Relaxed point defects in CuGaAlPO6 (Cc)

Each is one defect in a periodic cell, named by the atoms that it adds and removes. Nearby atoms may have rearranged, and its site needn't be the most stable one. Unless it was free, the lattice is the bulk crystal's, which may come from another functional.

Cu in place of one Al atom (Al5Cu7Ga6O36P6, charge -1, atomic moments summing to 1 μB), loosely relaxed in r2SCAN:
60
Lattice="1.5566 -8.5134 5.2564 1.5566 8.5134 5.2564 -10.618 0 5.2806" pbc="T T T"
Cu -0.683 -0.05 1.206
Ga -0.506 2.604 2.912
O -1.784 -1.757 3.843
Cu -1.776 0.075 3.958
O -4.515 2.474 4.041
O -1.743 1.922 4.068
Al 1.036 -5.843 5.028
O -2.128 -4.428 5.043
Al -3.06 2.583 5.002
Ga -1.897 -2.646 5.448
O 1.262 -4.156 5.494
O -2.884 4.268 5.472
O -0.333 -2.417 6.383
O -3.27 -1.994 6.447
O 0.83 6.611 6.398
O 0.842 -6.723 6.533
Cu -3.21 -0.143 6.471
O -3.159 1.688 6.497
O -4.365 5.994 6.559
P 0.915 -3.243 6.684
O -8.52 -2.322 6.715
P -3.11 5.141 6.719
P -7.261 -3.215 6.805
O 2.05 -2.256 6.943
O -1.928 6.089 6.89
O -6.04 -2.312 7.054
Al -0.307 5.959 7.537
Al -4.413 -2.613 7.618
O -8.355 4.345 7.797
O -4.153 -4.323 7.93
O 0.659 -4.112 7.93
O 0.026 4.267 7.864
O -7.397 -4.145 8.034
O -3.243 4.257 7.965
Ga -7.057 -5.951 8.194
Ga -2.983 2.43 8.175
O -1.21 2.249 8.706
O -9.434 2.337 8.822
O -5.383 -6.266 8.926
O -6.973 2.638 8.953
P -0.158 3.294 9.039
P -8.284 3.357 8.98
P -4.263 -5.264 9.143
O -4.141 -1.88 9.179
O -8.248 6.799 9.164
Cu -4.164 -0.063 9.289
O 1.153 2.565 9.298
O -8.273 -6.561 9.424
O -4.101 1.724 9.378
Cu -5.503 2.7 10.213
O -8.549 4.134 10.302
O -4.549 -4.466 10.427
Ga -4.34 -2.679 10.812
O -5.566 4.539 10.767
Ga -8.341 5.9 10.776
O -5.728 -1.909 11.705
Cu -5.585 -0.06 11.75
O -5.567 1.732 11.868
Al -6.931 -2.454 12.844
Cu -6.733 0.112 14.565

Cu in place of one P atom (Al6Cu7Ga6O36P5, charge -4), loosely relaxed in r2SCAN:
60
Lattice="1.5566 -8.5134 5.2564 1.5566 8.5134 5.2564 -10.618 0 5.2806" pbc="T T T"
Cu -0.637 0.062 1.37
Ga -0.659 2.932 2.945
O -1.696 -1.961 3.805
Cu -1.605 -0.113 3.882
O -1.816 1.759 3.89
O -4.718 2.167 4.214
O -2.396 -4.465 4.895
Al -3.097 2.212 4.959
Al 0.661 -5.621 5.092
O 0.268 -3.962 5.292
O -2.804 3.895 5.373
Ga -1.241 -2.791 5.509
O -0.363 -1.231 6.16
O -8.104 -2.371 6.355
Cu -1.789 -0.095 6.462
O -3.131 1.347 6.492
P -3.019 4.915 6.487
O 0.871 -6.565 6.587
P -6.945 -3.34 6.586
O -2.744 -2.368 6.587
O 0.995 6.639 6.567
O -5.655 -2.553 6.727
O -1.756 5.711 6.772
Cu 0.776 -2.354 7.296
Al -4.061 -2.793 7.52
Al -0.173 5.726 7.561
O -3.487 4.128 7.74
O 0.085 3.987 7.818
O -7.218 -4.129 7.877
O -4.045 -4.517 8.001
O -8.313 4.535 8.013
Ga -3.161 2.315 8.054
Ga -7.29 -5.959 8.173
O 0.804 -3.846 8.454
O -1.451 2.148 8.653
O -5.567 -6.315 8.855
O -9.514 2.491 8.922
O -4.295 -1.95 9.08
P -0.338 3.143 9.06
P -8.397 3.492 9.125
P -4.355 -5.427 9.185
Cu -4.385 -0.118 9.204
O -7.076 2.683 9.157
O -4.421 1.744 9.29
O -8.088 7.005 9.32
O -8.567 -6.291 9.417
O 0.827 2.227 9.45
Al -5.694 2.548 10.213
O -4.64 -4.568 10.428
O -8.504 4.219 10.492
O -5.248 4.194 10.662
Ga -4.294 -2.74 10.753
Ga -8.244 6.025 10.827
O -2.528 -2.596 11.337
O -6.045 1.798 11.763
O -5.257 -1.999 12.013
Cu -7.129 0.241 11.968
O -8.007 -1.339 12.219
Al -6.699 -2.213 12.932
Cu -6.941 0.32 14.647

Cu in place of one P atom (Al6Cu7Ga6O36P5, charge -3, atomic moments summing to 1 μB), loosely relaxed in r2SCAN:
60
Lattice="1.5566 -8.5134 5.2564 1.5566 8.5134 5.2564 -10.618 0 5.2806" pbc="T T T"
Cu -0.641 0.071 1.362
Ga -0.663 2.915 2.961
O 1.082 2.529 3.662
O -1.673 -1.938 3.806
Cu -1.621 -0.099 3.882
O -1.815 1.759 3.919
O -4.724 2.193 4.233
O -2.372 -4.443 4.906
Al -3.109 2.213 4.982
Al 0.692 -5.616 5.107
O 0.3 -3.952 5.36
O -2.771 3.893 5.381
Ga -1.281 -2.825 5.471
O -8.104 -2.366 6.345
O -0.378 -1.35 6.263
O -2.786 -2.262 6.543
Cu -1.947 -0.301 6.511
O -3.109 1.319 6.503
P -3.019 4.906 6.499
O 0.985 6.664 6.548
O 0.88 -6.566 6.6
P -6.956 -3.347 6.584
O -5.666 -2.559 6.722
O -1.763 5.718 6.788
Cu 0.918 -2.403 7.159
Al -4.075 -2.771 7.508
Al -0.173 5.751 7.552
O -3.481 4.108 7.745
O 0.118 4.022 7.834
O -7.241 -4.119 7.882
O -3.992 -4.489 7.983
O -8.281 4.528 8.018
Ga -3.154 2.3 8.064
Ga -7.284 -5.946 8.165
O 0.759 -3.84 8.351
O -1.431 2.166 8.649
O -5.55 -6.285 8.802
O -4.261 -1.925 9.063
P -0.325 3.157 9.054
P -8.39 3.499 9.144
P -4.348 -5.395 9.165
Cu -4.359 -0.102 9.192
O -7.099 2.657 9.189
O -4.422 1.747 9.303
O -8.089 7.023 9.308
O -8.552 -6.294 9.422
O 0.847 2.261 9.47
Al -5.705 2.526 10.233
O -4.673 -4.536 10.399
O -8.509 4.244 10.496
Ga -4.289 -2.723 10.734
O -5.259 4.172 10.676
Ga -8.238 6.044 10.827
O -2.534 -2.615 11.345
O -6.09 1.76 11.779
O -5.284 -1.943 11.951
Cu -7.192 0.214 11.979
O -8.026 -1.43 12.22
Al -6.659 -2.233 12.937
Cu -6.92 0.333 14.671

Ga in place of one O atom (Al6Cu6Ga7O35P6, charge +1), loosely relaxed in r2SCAN:
60
Lattice="1.5566 -8.5134 5.2564 1.5566 8.5134 5.2564 -10.618 0 5.2806" pbc="T T T"
Cu -0.453 0.013 1.412
Ga -0.182 2.713 3.04
Ga 0.79 -1.166 3.515
O -1.589 -1.7 3.958
Cu -1.621 0.163 4.021
O -1.568 2.007 4.062
O -4.454 2.562 4.075
Al -2.936 2.677 4.965
Al 1.001 -5.888 5.056
O -2.154 -4.314 5.294
O 1.208 -4.167 5.371
O -2.65 4.355 5.397
Ga -1.791 -2.553 5.626
O -0.125 -2.283 6.354
O -8.398 -2.379 6.451
O -3.052 1.839 6.511
O 1.209 -6.673 6.64
P -7.188 -3.331 6.56
P 1.045 -3.246 6.596
O -5.919 -2.497 6.643
O -3.149 -1.822 6.572
Cu -3.106 0.018 6.551
P -3.026 5.278 6.565
O 1.04 6.648 6.746
O -1.809 6.143 6.926
Al -4.413 -2.544 7.55
Al -0.275 5.92 7.688
O -7.34 -4.151 7.85
O -3.424 4.441 7.795
O -4.028 -4.209 7.941
O 0.786 -4.073 7.857
O -8.129 4.28 8.054
O 0.016 4.251 8.119
Ga -7.046 -5.949 8.162
Ga -3.142 2.651 8.165
O -5.342 -6.151 8.855
O -1.496 2.444 9.013
P -4.196 -5.17 9.129
O -4.493 -1.709 9.094
Cu -4.512 0.129 9.122
O -4.559 1.984 9.128
P -8.621 3.33 9.174
O -8.433 6.808 9.179
O -8.385 -6.545 9.271
P -0.287 3.322 9.319
O -7.477 2.352 9.509
O 0.938 2.453 9.613
Al -5.829 2.563 10.2
O -4.514 -4.362 10.405
O -8.94 4.178 10.441
O -5.619 4.275 10.58
Ga -4.28 -2.558 10.717
Ga -8.419 5.918 10.77
O -2.596 -2.293 11.422
Cu -5.588 -0.059 11.806
O -5.676 1.767 11.764
O -5.516 -1.902 11.893
O -8.319 -2.392 12.026
Al -6.796 -2.536 12.882
Cu -6.851 0.126 14.483

Ga in place of one O atom (Al6Cu6Ga7O35P6, charge -1), loosely relaxed in r2SCAN:
60
Lattice="1.5566 -8.5134 5.2564 1.5566 8.5134 5.2564 -10.618 0 5.2806" pbc="T T T"
Cu -0.777 -0.063 0.767
Ga -0.759 2.608 2.724
O -1.836 -1.688 3.892
Cu -1.803 0.148 4.001
O -4.587 2.459 4.168
O -1.671 1.955 4.297
Al -3.08 2.592 5.071
Al 0.937 -6.226 5.183
O -2.219 -4.308 5.213
O -2.866 4.294 5.433
O 1.261 -4.461 5.505
Ga -1.749 -2.551 5.513
O -0.052 -2.403 6.163
O -8.231 -2.347 6.208
P -7.076 -3.288 6.516
P 1.096 -3.351 6.555
Cu -3.114 -0.033 6.64
O -3.248 1.79 6.621
P -3.044 5.251 6.612
O 1.049 6.565 6.609
Ga -1.118 -7.355 6.739
O -5.806 -2.457 6.695
O -3.007 -1.873 6.651
O -1.773 6.053 6.823
Al -4.302 -2.57 7.589
Al -0.212 5.961 7.62
O -7.357 -4.064 7.817
O 0.859 -3.948 7.943
O -3.38 4.453 7.89
O -4.002 -4.248 7.998
O -8.032 4.235 7.967
O 0.051 4.27 8.062
Ga -7.15 -5.861 8.201
Ga -3.111 2.658 8.224
O -9.579 2.402 8.755
O -5.443 -6.102 8.887
O -1.43 2.409 8.915
O -4.376 -1.741 9.133
P -8.399 3.269 9.114
O -8.444 6.737 9.109
P -4.26 -5.188 9.186
Cu -4.365 0.086 9.213
P -0.268 3.348 9.249
O -8.384 -6.58 9.294
O -4.361 1.924 9.32
O -7.173 2.379 9.385
O 0.934 2.48 9.56
Al -5.679 2.562 10.267
O -8.66 4.092 10.4
O -4.557 -4.357 10.452
O -5.327 4.247 10.605
Ga -8.363 5.881 10.736
Ga -4.264 -2.563 10.771
O -2.624 -2.287 11.564
O -5.706 1.783 11.833
O -8.254 -2.487 11.862
O -5.513 -1.887 11.894
Cu -5.615 -0.044 11.882
Al -6.805 -2.605 12.828
Cu -6.906 0.069 14.456

Ga in place of one O atom (Al6Cu6Ga7O35P6, charge -3), loosely relaxed in r2SCAN:
60
Lattice="1.5566 -8.5134 5.2564 1.5566 8.5134 5.2564 -10.618 0 5.2806" pbc="T T T"
Cu 0.017 -0.397 1.85
Ga -0.556 2.275 2.58
Cu -1.883 0.14 3.233
O -2.13 -1.694 4.025
O -1.734 1.996 4.065
O -4.614 2.428 4.281
Al 0.873 -5.957 4.922
Al -2.991 2.609 5.001
O -2.062 -4.357 5.312
O 1.264 -4.239 5.306
O -2.884 4.333 5.362
Ga -1.753 -2.542 5.564
Ga -0.262 -7.817 6.175
O -8.081 -2.309 6.155
O -0.08 -2.339 6.27
P -6.968 -3.281 6.454
P 1.065 -3.34 6.539
P -3.075 5.282 6.546
O -5.671 -2.477 6.637
O -3.022 1.808 6.58
Cu -2.986 -0.017 6.747
O -1.853 6.158 6.729
O -2.913 -1.859 6.828
O 1.289 5.986 7.092
Al -4.254 -2.586 7.646
O -7.231 -4.071 7.748
Al -0.335 6.092 7.689
O 0.808 -4.174 7.776
O -3.426 4.449 7.804
O -8.018 4.27 7.925
O -3.94 -4.258 8.072
O -0.606 4.349 8.051
Ga -7.158 -5.889 8.153
Ga -3.006 2.681 8.189
O -5.425 -6.133 8.842
O -9.505 2.471 8.898
O 1.01 2.789 9.086
P -8.316 3.355 9.142
O -8.419 -6.545 9.203
P -4.27 -5.223 9.226
O -4.483 -1.759 9.17
Cu -4.368 0.076 9.175
O -4.329 1.919 9.196
O -1.474 2.341 9.153
P -0.357 3.414 9.218
O -8.392 6.82 9.152
O -7.08 2.441 9.338
Al -5.586 2.593 10.198
O -8.46 4.218 10.396
O -4.646 -4.389 10.472
O -5.196 4.264 10.536
Ga -4.352 -2.599 10.797
Ga -8.35 6.078 10.851
O -2.694 -2.286 11.513
Cu -5.561 -0.031 11.758
O -5.587 1.791 11.752
O -5.579 -1.861 11.891
O -8.308 -2.454 11.998
Al -6.831 -2.549 12.92
Cu -7.478 0.025 15.259

Ga in place of one O atom (Al6Cu6Ga7O35P6, charge -2, atomic moments summing to 0.6 μB), loosely relaxed in r2SCAN:
60
Lattice="1.5566 -8.5134 5.2564 1.5566 8.5134 5.2564 -10.618 0 5.2806" pbc="T T T"
Cu -0.631 0.296 1.173
Ga -0.554 2.168 2.926
Cu -1.972 0.212 3.335
O -1.774 -1.659 3.951
O -4.517 2.546 4.122
O -1.612 1.961 4.489
Al 0.772 -6.203 4.93
O -2.094 -4.358 4.94
Al -3.038 2.649 5.102
O 1.117 -4.522 5.493
Ga -1.775 -2.611 5.482
O -2.931 4.369 5.517
O -8.272 -2.398 6.284
O -0.27 -2.678 6.531
O 1.018 6.72 6.536
Ga -1.184 -7.258 6.554
P -7.082 -3.276 6.627
O -3.077 -1.872 6.574
Cu -3.211 -0.018 6.611
O -3.415 1.813 6.619
P 0.952 -3.597 6.698
P -3.116 5.308 6.711
O -1.938 6.251 6.848
O -5.879 -2.363 6.864
Al -4.303 -2.516 7.621
Al -0.307 6.248 7.563
O -0.135 4.481 7.734
O -7.355 -4.091 7.905
O 0.854 -4.4 7.99
O -4.039 -4.213 7.968
O -8.034 4.195 7.988
O -3.309 4.475 7.997
Ga -7.109 -5.902 8.229
Ga -3.023 2.656 8.192
O -1.26 2.394 8.594
O -5.37 -6.149 8.845
O -9.355 2.238 8.901
O 1.157 2.743 8.902
P -0.179 3.457 8.864
O -8.437 6.702 9.131
P -4.235 -5.176 9.151
O -4.282 -1.725 9.187
P -8.261 3.231 9.173
O -8.342 -6.604 9.317
Cu -4.207 0.105 9.295
O -4.145 1.946 9.446
O -6.949 2.454 9.385
Al -5.499 2.597 10.331
O -4.6 -4.368 10.415
O -8.544 4.06 10.447
O -5.206 4.281 10.724
Ga -4.358 -2.586 10.809
Ga -8.41 5.877 10.78
O -2.813 -2.341 11.76
O -5.73 -1.925 11.799
Cu -5.701 -0.075 11.858
O -5.636 1.758 11.855
O -8.446 -2.659 12.057
Al -6.909 -2.662 12.869
Cu -6.969 0.039 14.578

Ga in place of one Al atom (Al5Cu6Ga7O36P6, charge -2), loosely relaxed in r2SCAN:
60
Lattice="1.5566 -8.5134 5.2564 1.5566 8.5134 5.2564 -10.618 0 5.2806" pbc="T T T"
Cu -0.634 -0.039 1.344
Ga -0.608 2.651 2.904
O 1.01 2.372 3.737
O -1.991 -1.786 3.886
Cu -1.899 0.062 3.932
O -1.824 1.922 4.032
O -4.573 2.405 4.023
Al 0.994 -5.903 5.001
Al -3.122 2.56 4.985
O -1.987 -4.459 5.159
O -2.874 4.263 5.337
O 1.218 -4.199 5.363
Ga -1.839 -2.635 5.503
O -0.169 -2.305 6.24
O -8.303 -2.255 6.419
O 0.828 -6.704 6.542
P 0.994 -3.243 6.542
O -3.209 1.759 6.525
P -3.016 5.218 6.533
P -7.119 -3.213 6.579
Cu -3.14 -0.096 6.621
O -1.754 6.069 6.638
O -3.054 -1.971 6.674
O 1.011 6.616 6.665
O -5.858 -2.375 6.77
Al -4.358 -2.59 7.642
Al -0.291 5.947 7.589
O -7.34 -4.092 7.827
O 0.703 -4.046 7.827
O -3.207 4.426 7.839
O 0.019 4.256 7.938
O -4.131 -4.301 7.971
O -8.31 4.238 7.994
Ga -7.125 -5.914 8.174
Ga -3.023 2.587 8.16
O -1.298 2.312 8.818
O -5.445 -6.211 8.907
P -0.16 3.277 9.108
P -4.281 -5.264 9.158
O -4.421 -1.831 9.205
Cu -4.285 0.02 9.249
O -7.147 2.397 9.219
P -8.388 3.279 9.19
O -8.51 6.744 9.207
O 1.117 2.459 9.267
O -8.273 -6.561 9.432
O -4.179 1.88 9.373
Ga -5.608 2.609 10.25
O -4.497 -4.484 10.47
O -8.519 4.075 10.508
O -5.425 4.452 10.56
Ga -4.312 -2.661 10.826
Ga -8.356 5.908 10.827
O -2.638 -2.355 11.564
O -5.847 1.729 11.849
Cu -5.683 -0.118 11.934
O -8.383 -2.381 12.014
O -5.547 -1.996 11.973
Al -6.888 -2.562 12.911
Cu -6.822 0.086 14.509

Ga in place of one Al atom (Al5Cu6Ga7O36P6, charge -1, atomic moments summing to 0.6 μB), relaxed in r2SCAN:
60
Lattice="1.5566 -8.5134 5.2564 1.5566 8.5134 5.2564 -10.618 0 5.2806" pbc="T T T"
Cu -0.62 -0.052 1.323
Ga -0.602 2.639 2.909
O 1.022 2.386 3.73
O -1.945 -1.772 3.875
Cu -1.883 0.066 3.937
O -1.834 1.917 4.026
O -4.59 2.412 4.069
Al 0.992 -5.906 5.013
Al -3.12 2.562 4.994
O -2.044 -4.432 5.153
O 1.239 -4.208 5.389
O -2.876 4.259 5.367
Ga -1.838 -2.623 5.493
O -0.187 -2.332 6.256
O -8.295 -2.288 6.405
O 0.86 -6.724 6.549
O -3.193 1.747 6.531
P 0.985 -3.254 6.565
P -7.109 -3.234 6.59
O -3.075 -1.953 6.635
Cu -3.135 -0.095 6.589
P -3.041 5.208 6.564
O 0.989 6.606 6.618
O -1.789 6.066 6.694
O -5.862 -2.383 6.795
Al -4.345 -2.59 7.635
Al -0.289 5.941 7.583
O -7.344 -4.109 7.837
O 0.687 -4.069 7.841
O 0.022 4.253 7.947
O -3.249 4.4 7.859
O -4.101 -4.295 7.976
O -8.282 4.246 7.982
Ga -7.123 -5.918 8.178
Ga -3.017 2.581 8.157
O -1.312 2.316 8.824
O -5.446 -6.201 8.892
P -0.179 3.286 9.123
P -4.287 -5.253 9.162
O -4.37 -1.807 9.187
O -7.141 2.406 9.23
P -8.38 3.293 9.18
O -8.441 6.758 9.187
Cu -4.296 0.034 9.265
O 1.09 2.469 9.32
O -8.308 -6.571 9.391
O -4.195 1.885 9.351
Ga -5.611 2.604 10.244
O -4.544 -4.456 10.457
O -8.513 4.097 10.491
O -5.375 4.414 10.587
Ga -4.316 -2.648 10.807
Ga -8.343 5.919 10.809
O -2.671 -2.377 11.597
O -5.791 1.731 11.842
O -5.588 -1.973 11.906
Cu -5.652 -0.109 11.855
O -8.411 -2.373 12.06
Al -6.885 -2.558 12.894
Cu -6.82 0.087 14.518

Ga in place of one P atom (Al6Cu6Ga7O36P5, charge -2), loosely relaxed in r2SCAN:
60
Lattice="1.5566 -8.5134 5.2564 1.5566 8.5134 5.2564 -10.618 0 5.2806" pbc="T T T"
Cu -0.591 -0.076 1.356
Ga -0.586 2.747 2.808
O 1.068 2.316 3.62
Cu -1.934 0.029 3.835
O -2.143 -1.789 3.872
O -1.862 1.867 3.864
O -4.697 2.372 4.187
Al 0.862 -5.902 4.939
Al -3.09 2.492 4.906
O 1.074 -4.236 5.009
O -2.153 -4.345 5.266
O -2.81 4.181 5.251
Ga -1.775 -2.52 5.562
O -0.283 -1.869 6.222
O -8.309 -2.425 6.279
Ga 1.104 -3.049 6.402
P -3.003 5.171 6.397
O 0.955 -6.762 6.485
O -3.096 1.724 6.488
P -7.145 -3.359 6.555
O -3.195 -1.948 6.636
Cu -3.148 -0.111 6.588
O -1.722 5.947 6.63
O 0.997 6.573 6.728
O -5.912 -2.495 6.765
Al -4.409 -2.626 7.647
O -3.414 4.401 7.675
Al -0.307 5.866 7.65
O -7.415 -4.187 7.817
O 0.849 -4.011 7.981
O -4.173 -4.319 8.074
Ga -3.137 2.617 8.09
O -8.036 4.208 8.129
O -0.081 4.172 8.057
Ga -7.203 -5.969 8.206
O -1.595 2.426 9.042
O -5.58 -6.142 9.084
Cu -4.441 0.046 9.146
O -8.562 -6.682 9.157
O -4.517 -1.789 9.191
O -4.442 1.899 9.15
O -8.478 6.695 9.229
P -4.363 -5.243 9.286
P -8.403 3.239 9.26
P -0.345 3.286 9.294
O 0.799 2.309 9.506
O -7.193 2.342 9.552
Al -5.624 2.512 10.277
O -8.728 4.047 10.543
O -4.544 -4.398 10.558
O -5.351 4.214 10.616
Ga -4.281 -2.583 10.833
Ga -8.445 5.847 10.829
O -2.515 -2.321 11.295
O -7.908 -2.217 11.77
O -5.513 1.699 11.824
Cu -5.43 -0.133 12.014
O -5.212 -1.958 12.244
Al -6.739 -2.605 12.913
Cu -6.97 0.001 14.46

Al in place of one O atom (Al7Cu6Ga6O35P6, charge +1), loosely relaxed in r2SCAN:
60
Lattice="1.5566 -8.5134 5.2564 1.5566 8.5134 5.2564 -10.618 0 5.2806" pbc="T T T"
Cu -0.658 0.312 1.256
Ga -0.387 2.286 2.578
O -2.014 1.934 3.701
O 1.012 2.303 3.786
O -1.699 -1.737 3.957
Cu -1.84 0.072 3.969
Al 0.971 -6.057 4.93
Al -2.995 2.745 4.962
O -2.103 -4.417 5.179
O 1.22 -4.375 5.34
O -2.718 4.403 5.352
Ga -1.779 -2.637 5.555
O -0.158 -2.523 6.393
O -8.351 -2.411 6.368
O -3.081 1.827 6.431
O -3.099 -1.856 6.547
Cu -3.083 -0.01 6.479
P 1.03 -3.463 6.572
P -7.136 -3.298 6.6
P -3.011 5.308 6.574
O 0.946 6.857 6.579
O -5.925 -2.388 6.777
O -1.773 6.118 6.904
Al -1.846 -7.081 7.649
Al -4.372 -2.495 7.558
Al -0.186 6.014 7.632
O 0.789 -4.389 7.776
O -3.412 4.428 7.77
O -4.078 -4.207 7.889
O -7.336 -4.138 7.883
O 0.129 4.315 8.017
Ga -3.091 2.647 8.1
O -8.159 4.151 8.1
Ga -7.041 -5.93 8.155
O -1.393 2.434 8.762
O -5.354 -6.117 8.923
O -2.875 -5.989 9.136
P -4.206 -5.141 9.086
O -4.359 -1.721 9.129
P -0.214 3.321 9.139
Cu -4.366 0.111 9.162
O -4.389 1.959 9.174
O -8.429 6.739 9.151
O -8.302 -6.638 9.275
P -8.451 3.27 9.332
O 0.977 2.389 9.39
O -7.218 2.427 9.639
Al -5.605 2.578 10.28
O -4.293 -4.382 10.407
O -8.804 4.175 10.531
O -5.346 4.27 10.669
Ga -4.243 -2.546 10.764
Ga -8.439 5.968 10.818
O -2.586 -2.239 11.503
O -5.503 1.703 11.807
O -5.566 -1.996 11.885
Cu -5.553 -0.135 11.854
O -8.349 -2.607 12.051
Al -6.823 -2.678 12.9
Cu -6.831 0.044 14.471

Al in place of one O atom (Al7Cu6Ga6O35P6, charge +3), loosely relaxed in r2SCAN:
60
Lattice="1.5566 -8.5134 5.2564 1.5566 8.5134 5.2564 -10.618 0 5.2806" pbc="T T T"
Cu -0.629 -0.046 1.301
Ga -0.436 2.511 2.835
O -1.991 -1.662 3.816
Cu -1.809 0.158 3.759
O 1.066 2.343 3.754
O -1.891 2.132 4.081
O -4.261 2.845 4.145
Al -2.589 3.892 4.075
Al -3.384 1.52 4.949
Al 1.008 -5.874 4.976
O -2.096 -4.347 5.141
Ga -1.903 -2.559 5.433
O 1.236 -4.271 5.73
P -2.974 5.217 6.149
O -0.297 -2.355 6.378
O 0.791 -6.755 6.507
O -1.739 6.059 6.476
O -3.095 -1.9 6.635
O -3.272 1.687 6.633
O 0.993 6.661 6.619
P -7.084 -3.333 6.72
O -8.367 -2.515 6.724
O -5.889 -2.386 6.698
P 0.814 -3.277 6.797
Cu -3.174 -0.107 6.754
O 1.994 -2.548 7.374
O -3.321 4.325 7.353
Al -0.324 5.98 7.508
Al -4.424 -2.492 7.606
O -0.027 4.325 7.942
O -6.997 -4.173 8.015
O 0.195 -4.235 8.023
O -3.932 -4.142 7.999
O -8.15 4.198 8.083
Ga -3.065 2.702 8.178
Ga -6.92 -5.998 8.257
O -1.37 2.409 8.82
O -5.126 -6.23 8.869
O -4.517 -1.653 9.133
P -0.212 3.361 9.114
P -4.206 -5.072 9.17
Cu -4.403 0.167 9.217
O -4.323 2.021 9.292
O 1.074 2.576 9.333
P -8.356 3.297 9.308
O -8.196 6.778 9.297
O -8.229 -6.545 9.421
O -7.156 2.411 9.554
Al -5.603 2.586 10.348
O -4.607 -4.336 10.429
O -8.715 4.149 10.531
O -5.468 4.283 10.737
Ga -4.415 -2.504 10.764
Ga -8.284 5.908 10.915
O -2.598 -2.363 11.127
O -5.753 -1.953 11.862
Cu -5.663 -0.102 11.889
O -5.527 1.718 11.877
Al -6.871 -2.603 13.045
Cu -6.671 0.103 14.608

Al in place of one O atom (Al7Cu6Ga6O35P6, charge -1), loosely relaxed in r2SCAN:
60
Lattice="1.5566 -8.5134 5.2564 1.5566 8.5134 5.2564 -10.618 0 5.2806" pbc="T T T"
Cu -0.781 -0.069 0.775
Ga -0.772 2.628 2.723
O -1.84 -1.688 3.889
Cu -1.827 0.156 3.951
O -4.595 2.452 4.176
O -1.67 1.96 4.295
Al -3.083 2.585 5.07
Al 0.95 -6.222 5.195
O -2.23 -4.296 5.224
O -2.872 4.288 5.427
O 1.275 -4.455 5.502
Ga -1.747 -2.539 5.514
O -0.044 -2.397 6.149
O -8.226 -2.346 6.202
P -7.075 -3.291 6.512
P 1.104 -3.34 6.548
Cu -3.114 -0.034 6.648
O -3.242 1.787 6.622
P -3.04 5.244 6.608
O 1.059 6.559 6.614
Al -1.104 -7.367 6.721
O -5.802 -2.464 6.691
O -3.003 -1.872 6.659
O -1.76 6.03 6.816
Al -4.301 -2.574 7.591
Al -0.204 5.954 7.623
O -7.36 -4.065 7.812
O 0.865 -3.932 7.938
O -3.383 4.449 7.886
O -4.004 -4.252 8.004
O -8.033 4.238 7.965
O 0.071 4.265 8.083
Ga -7.154 -5.861 8.196
Ga -3.113 2.656 8.225
O -9.587 2.41 8.745
O -5.452 -6.1 8.894
O -1.433 2.416 8.924
O -4.378 -1.745 9.135
P -8.404 3.27 9.109
O -8.446 6.738 9.11
P -4.266 -5.19 9.192
Cu -4.367 0.082 9.212
O -8.395 -6.578 9.284
O -4.367 1.92 9.315
P -0.273 3.352 9.269
O -7.181 2.377 9.381
O 0.917 2.472 9.612
Al -5.685 2.559 10.262
O -8.664 4.092 10.397
O -4.558 -4.357 10.458
O -5.33 4.243 10.601
Ga -8.359 5.879 10.735
Ga -4.257 -2.564 10.775
O -2.614 -2.286 11.561
O -5.709 1.783 11.829
O -8.246 -2.476 11.856
O -5.504 -1.885 11.9
Cu -5.608 -0.044 11.881
Al -6.801 -2.601 12.828
Cu -6.908 0.07 14.457

Al in place of one O atom (Al7Cu6Ga6O35P6, charge -3), loosely relaxed in r2SCAN:
60
Lattice="1.5566 -8.5134 5.2564 1.5566 8.5134 5.2564 -10.618 0 5.2806" pbc="T T T"
Cu 0.015 -0.366 1.857
Ga -0.558 2.251 2.567
Cu -1.915 0.15 3.224
O -2.12 -1.684 4.04
O -1.719 1.988 4.077
O -4.605 2.433 4.272
Al 0.876 -5.951 4.903
Al -2.985 2.608 4.997
O -2.058 -4.356 5.302
O 1.273 -4.239 5.304
O -2.876 4.33 5.36
Ga -1.75 -2.543 5.571
Al -0.302 -7.856 6.182
O -8.083 -2.314 6.153
O -0.079 -2.353 6.288
P 1.071 -3.353 6.545
P -6.965 -3.281 6.452
P -3.074 5.281 6.541
O -5.672 -2.47 6.633
O -3.033 1.806 6.576
Cu -2.995 -0.018 6.745
O -1.857 6.162 6.725
O -2.912 -1.859 6.834
O 1.296 6.015 7.099
Al -4.259 -2.581 7.648
O -7.224 -4.073 7.745
Al -0.336 6.126 7.689
O 0.821 -4.194 7.778
O -3.428 4.452 7.801
O -8.011 4.272 7.943
O -0.601 4.376 8.041
O -3.949 -4.255 8.071
Ga -7.145 -5.89 8.152
Ga -3.004 2.684 8.181
O -5.417 -6.139 8.847
O -9.499 2.458 8.883
O -1.461 2.352 9.128
O 1.02 2.812 9.059
P -8.316 3.343 9.146
O -8.41 -6.545 9.196
P -4.265 -5.222 9.226
O -4.493 -1.758 9.174
Cu -4.366 0.077 9.177
O -4.32 1.92 9.198
P -0.351 3.432 9.199
O -8.416 6.817 9.175
O -7.076 2.437 9.344
Al -5.578 2.591 10.199
O -8.469 4.199 10.407
O -4.642 -4.391 10.474
O -5.195 4.264 10.534
Ga -4.36 -2.6 10.802
Ga -8.35 6.054 10.859
O -2.695 -2.291 11.502
Cu -5.556 -0.034 11.768
O -5.575 1.788 11.752
O -5.576 -1.864 11.912
O -8.305 -2.461 12.007
Al -6.834 -2.549 12.936
Cu -7.545 0.034 15.247
